Relaxed crystal structures

Pd32N (Pm-3m), no spin, relaxed in r2SCAN:
{"group": "Pm-3m", "cell": {"a": 7.864}, "sites": [["N", "1a", 0, 0, 0], ["Pd", "6e", 0.2571, 0, 0], ["Pd", "8g", 0.2535, 0.2535, 0.2535], ["Pd", "12h", 0.2513, 0.5, 0], ["Pd", "6f", 0.2497, 0.5, 0.5]]}

Pd4Ge (P-1), relaxed in PBEsol:
{"group": "P-1", "cell": {"a": 5.228, "b": 5.271, "c": 6.492, "alpha": 66.95, "beta": 78, "gamma": 62.31}, "sites": [["Pd", "2i", 0.0057, 0.1843, 0.0974], ["Pd", "2i", 0.1729, 0.4128, 0.3258], ["Pd", "2i", 0.2862, 0.7823, 0.4974], ["Pd", "2i", 0.4765, 0.305, 0.9173], ["Ge", "2i", 0.2977, 0.0943, 0.7212]]}
